Relaxed structures: P21/c Ba3As14(011) on P63/mmc MoSe2(0001)

1 cell of Ba3As14(011) on 12 of MoSe2(0001), with [100] along [11-20]; the film is strained by +1.3% and −3.8% in the plane and +1.8% along its normal. The learned potential PET-MAD placed the film on the substrate, for up to three pairs of terminations. DFT then relaxed up to 6 Å on each side of the interface, with the rest of the substrate held and the rest of the film rigid, and the same atoms of each slab alone.

The interface (84 As, 18 Ba, 48 Mo and 96 Se atoms), relaxed in r2SCAN+rVV10:
246
Lattice="-6.6199 0 0 0 -17.1991 0 0 0 67.2" pbc="T T F"
Se -4.96 -16.244 7.691
Se -1.65 -16.244 7.691
Se -6.615 -13.377 7.691
Se -3.305 -13.377 7.691
Se -4.96 -10.511 7.691
Se -1.65 -10.511 7.691
Se -6.615 -7.644 7.691
Se -3.305 -7.644 7.691
Se -4.96 -4.778 7.691
Se -1.65 -4.778 7.691
Se -6.615 -1.911 7.691
Se -3.305 -1.911 7.691
Mo -6.617 -15.289 9.345
Mo -3.307 -15.289 9.345
Mo -4.962 -12.422 9.345
Mo -1.652 -12.422 9.345
Mo -6.617 -9.556 9.345
Mo -3.307 -9.556 9.345
Mo -4.962 -6.689 9.345
Mo -1.652 -6.689 9.345
Mo -6.617 -3.823 9.345
Mo -3.307 -3.823 9.345
Mo -4.962 -0.956 9.345
Mo -1.652 -0.956 9.345
Se -4.962 -16.245 10.994
Se -1.653 -16.245 10.994
Se -6.617 -13.379 10.994
Se -3.307 -13.379 10.994
Se -4.962 -10.512 10.994
Se -1.653 -10.512 10.994
Se -6.617 -7.646 10.994
Se -3.307 -7.646 10.994
Se -4.962 -4.779 10.994
Se -1.653 -4.779 10.994
Se -6.617 -1.913 10.994
Se -3.307 -1.913 10.994
Se -3.31 -15.288 14.279
Se 0 -15.288 14.279
Se -4.965 -12.422 14.279
Se -1.655 -12.422 14.279
Se -3.31 -9.555 14.279
Se 0 -9.555 14.279
Se -4.965 -6.689 14.279
Se -1.655 -6.689 14.279
Se -3.31 -3.822 14.279
Se 0 -3.822 14.279
Se -4.965 -0.956 14.279
Se -1.655 -0.956 14.279
Mo -4.965 -16.244 15.938
Mo -1.655 -16.244 15.938
Mo -3.31 -13.377 15.938
Mo 0 -13.377 15.938
Mo -4.965 -10.511 15.938
Mo -1.655 -10.511 15.938
Mo -3.31 -7.644 15.938
Mo 0 -7.644 15.938
Mo -4.965 -4.777 15.938
Mo -1.655 -4.777 15.938
Mo -3.31 -1.911 15.938
Mo 0 -1.911 15.938
Se -3.31 -15.288 17.598
Se 0 -15.288 17.598
Se -4.965 -12.422 17.598
Se -1.655 -12.422 17.598
Se -3.31 -9.555 17.598
Se 0 -9.555 17.598
Se -4.965 -6.689 17.598
Se -1.655 -6.689 17.598
Se -3.31 -3.822 17.598
Se 0 -3.822 17.598
Se -4.965 -0.956 17.598
Se -1.655 -0.956 17.598
Se -4.965 -16.244 20.842
Se -1.655 -16.244 20.842
Se -3.31 -13.377 20.842
Se 0 -13.377 20.842
Se -4.965 -10.511 20.842
Se -1.655 -10.511 20.842
Se -3.31 -7.644 20.842
Se 0 -7.644 20.842
Se -4.965 -4.777 20.842
Se -1.655 -4.777 20.842
Se -3.31 -1.911 20.842
Se 0 -1.911 20.842
Mo -3.31 -15.288 22.501
Mo 0 -15.288 22.501
Mo -4.965 -12.422 22.501
Mo -1.655 -12.422 22.501
Mo -3.31 -9.555 22.501
Mo 0 -9.555 22.501
Mo -4.965 -6.689 22.501
Mo -1.655 -6.689 22.501
Mo -3.31 -3.822 22.501
Mo 0 -3.822 22.501
Mo -4.965 -0.956 22.501
Mo -1.655 -0.956 22.501
Se -4.965 -16.244 24.16
Se -1.655 -16.244 24.16
Se -3.31 -13.377 24.16
Se 0 -13.377 24.16
Se -4.965 -10.511 24.16
Se -1.655 -10.511 24.16
Se -3.31 -7.644 24.16
Se 0 -7.644 24.16
Se -4.965 -4.777 24.16
Se -1.655 -4.777 24.16
Se -3.31 -1.911 24.16
Se 0 -1.911 24.16
Se -3.309 -15.33 27.272
Se -0.004 -15.333 27.268
Se -4.956 -12.43 27.297
Se -1.654 -12.429 27.288
Se -4.967 -1.029 27.329
Se -1.654 -1.027 27.331
Se -6.611 -9.55 27.353
Se -3.311 -9.552 27.353
Se -4.964 -6.712 27.404
Se -1.653 -6.713 27.405
Se -3.309 -3.877 27.391
Se 0.001 -3.878 27.392
Mo -4.972 -16.286 28.925
Mo -1.654 -16.284 28.933
Mo -6.619 -13.42 28.919
Mo -3.299 -13.42 28.937
Mo -4.96 -10.537 28.989
Mo -1.649 -10.532 28.975
Mo -3.311 -1.944 29.012
Mo 0 -1.945 29.013
Mo -6.616 -7.675 29.056
Mo -3.309 -7.675 29.053
Mo -4.963 -4.809 29.062
Mo -1.655 -4.809 29.062
Se -3.312 -15.341 30.563
Se -0.004 -15.322 30.594
Se -4.976 -12.487 30.588
Se -1.63 -12.472 30.578
Se -4.965 -0.951 30.648
Se -1.656 -0.956 30.648
Se -6.617 -9.621 30.673
Se -3.303 -9.619 30.672
Se -4.962 -6.724 30.718
Se -1.655 -6.724 30.716
Se -3.309 -3.828 30.704
Se 0.001 -3.829 30.704
As -3.034 -13.452 32.994
As -4.675 -14.943 33.856
Ba -5.151 -11.281 34.165
As -1.365 -13.444 34.661
As -1.087 -15.865 34.859
As -6.614 -7.906 35.114
As -3.34 -16.47 35.294
As -4.357 -8.432 35.678
As -1.336 -9.85 36.012
As -4.454 -14.505 36.307
Ba -6.139 -1.176 36.281
As -2.912 -12.688 36.432
As -1.988 -3.607 36.539
As -6.394 -11.253 37.18
As -1.138 -7.685 37.283
As -4.729 -9.616 37.797
Ba -0.719 -14.515 37.944
Ba -3.953 -5.998 37.888
As -3.323 -2.144 37.94
As -0.376 -4.215 38.187
As -1.644 -0.583 38.685
As -6.222 -8.134 39.042
As -5.251 -16.44 39.62
As -3.645 -14.684 39.614
As -0.1 -2.146 39.645
Ba -1.947 -10.558 39.69
As -3.667 -3.355 40.032
As -4.735 -12.631 40.448
As -1.438 -4.082 40.471
As -3.206 -7.657 40.782
As -0.345 -13.259 41.006
As -0.015 -15.636 41.455
Ba -2.894 -0.46 41.714
As -4.764 -9.087 41.923
As -3.399 -14.001 42.052
Ba -5.256 -5.414 42.238
As -1.531 -7.44 42.511
As -1.185 -9.82 42.967
As -4.961 -15.435 43.185
As -3.417 -10.446 43.523
As -0.092 -1.789 43.507
As -4.483 -2.524 43.933
Ba -6.199 -12.53 44.289
As -2.921 -6.634 44.345
As -1.446 -3.724 44.323
As -4.513 -8.402 44.357
As -1.921 -14.887 44.83
As -6.504 -5.241 45.344
As -1.188 -1.613 45.712
Ba -4.074 -17.119 46.106
As -3.307 -13.376 46.143
Ba -0.76 -8.512 46.109
As -4.825 -3.667 46.074
As -0.319 -15.42 46.511
As -1.634 -11.788 46.86
As -6.21 -2.159 47.392
As -0.08 -13.304 47.896
As -5.231 -10.399 47.871
As -3.625 -8.642 47.864
Ba -1.927 -4.517 47.94
As -3.647 -14.513 48.282
As -1.418 -15.24 48.722
As -4.715 -6.59 48.699
As -3.186 -1.615 49.032
As -0.325 -7.218 49.257
As -6.615 -9.595 49.705
Ba -2.874 -11.618 49.965
As -4.744 -3.046 50.174
As -3.379 -7.96 50.303
Ba -5.237 -16.572 50.489
As -1.511 -1.399 50.762
As -1.165 -3.779 51.218
As -4.941 -9.394 51.435
As -0.072 -12.947 51.758
As -3.397 -4.405 51.774
As -4.463 -13.682 52.183
Ba -6.179 -6.488 52.54
As -1.426 -14.881 52.574
As -4.493 -2.36 52.608
As -2.901 -0.593 52.596
As -1.868 -8.872 53.165
As -6.465 -16.431 53.517
As -1.149 -12.817 54.031
As -4.799 -14.871 54.288
Ba -4.155 -11.023 54.317
Ba -0.818 -2.501 54.276
As -3.344 -7.35 54.377
As -0.272 -9.233 54.892
As -1.711 -5.678 54.974
As -6.146 -13.406 55.67
Ba -1.963 -15.864 55.908
As -5.143 -4.089 55.994
As -0.108 -7.023 56.131
As -3.481 -2.416 56.287
As -3.671 -8.49 56.527
As -1.4 -8.932 57.06
As -4.633 -0.452 57.295
As -0.282 -1.09 57.358
As -0.003 -3.458 57.844
Ba -2.967 -5.473 57.98
As -3.454 -2.011 58.814
As -5.072 -3.467 59.685

The strained slab of P21/c Ba3As14(011) alone (84 As and 18 Ba atoms), relaxed in r2SCAN+rVV10:
102
Lattice="-6.6199 0 0 0 -17.1991 0 0 0 40.32" pbc="T T F"
As -2.899 -13.583 6.575
As -4.543 -15.033 7.431
Ba -5.043 -11.571 8.289
As -1.385 -13.55 8.435
As -1.076 -15.942 8.834
As -3.34 -16.585 8.965
As -6.574 -8.053 9.201
As -4.315 -8.562 9.748
As -4.507 -14.643 9.97
As -1.284 -9.974 10.155
As -2.875 -12.935 10.28
Ba -6.035 -1.115 10.338
As -1.857 -3.606 10.611
As -6.309 -11.343 11.29
As -1.062 -7.772 11.375
Ba -0.568 -14.503 11.942
As -4.645 -9.689 11.885
Ba -3.841 -6.028 11.935
As -3.193 -2.13 11.992
As -0.241 -4.199 12.255
As -1.522 -0.566 12.752
As -6.106 -8.164 13.112
As -5.117 -16.422 13.675
As -3.511 -14.665 13.669
Ba -1.813 -10.54 13.745
As -6.586 -2.128 13.7
As -3.533 -3.337 14.087
As -4.601 -12.613 14.503
As -1.304 -4.064 14.526
As -3.072 -7.638 14.837
As -0.211 -13.241 15.061
As -6.501 -15.618 15.51
Ba -2.76 -0.442 15.769
As -4.63 -9.069 15.978
As -3.265 -13.983 16.107
Ba -5.123 -5.396 16.293
As -1.397 -7.421 16.567
As -1.051 -9.802 17.022
As -4.827 -15.417 17.24
As -3.283 -10.428 17.578
As -6.578 -1.77 17.562
As -4.349 -2.506 17.988
Ba -6.065 -12.511 18.344
As -4.379 -8.383 18.412
As -2.787 -6.616 18.4
As -1.312 -3.705 18.378
As -1.787 -14.869 18.885
As -6.37 -5.223 19.399
As -1.054 -1.595 19.766
As -4.691 -3.649 20.129
Ba -3.94 -17.1 20.161
As -3.173 -13.357 20.198
Ba -0.626 -8.494 20.164
As -0.185 -15.402 20.566
As -1.5 -11.77 20.915
As -6.076 -2.14 21.447
As -5.097 -10.38 21.926
As -3.491 -8.624 21.919
As -6.566 -13.286 21.951
Ba -1.793 -4.498 21.995
As -3.513 -14.494 22.337
As -1.284 -15.222 22.777
As -4.581 -6.571 22.754
As -3.052 -1.597 23.087
As -0.191 -7.199 23.312
As -6.481 -9.576 23.76
Ba -2.74 -11.599 24.02
As -4.61 -3.027 24.229
As -3.245 -7.941 24.357
Ba -5.103 -16.553 24.544
As -1.377 -1.38 24.817
As -1.031 -3.76 25.273
As -4.807 -9.376 25.49
As -6.558 -12.928 25.813
As -3.263 -4.386 25.829
As -4.329 -13.663 26.238
As -1.292 -14.863 26.629
Ba -6.045 -6.47 26.595
As -4.359 -2.342 26.663
As -2.767 -0.574 26.651
As -1.734 -8.853 27.22
As -6.332 -16.413 27.572
As -1.016 -12.798 28.086
As -4.665 -14.853 28.343
Ba -0.684 -2.483 28.331
Ba -4.021 -11.005 28.372
As -3.21 -7.332 28.432
As -0.139 -9.214 28.947
As -1.577 -5.659 29.029
As -6.012 -13.387 29.725
Ba -1.829 -15.846 29.963
As -5.009 -4.071 30.049
As -6.594 -7.005 30.186
As -3.347 -2.397 30.342
As -3.537 -8.472 30.582
As -1.266 -8.913 31.115
As -0.148 -1.071 31.413
As -4.499 -0.433 31.35
As -6.489 -3.439 31.899
Ba -2.833 -5.454 32.035
As -3.32 -1.993 32.868
As -4.938 -3.449 33.74
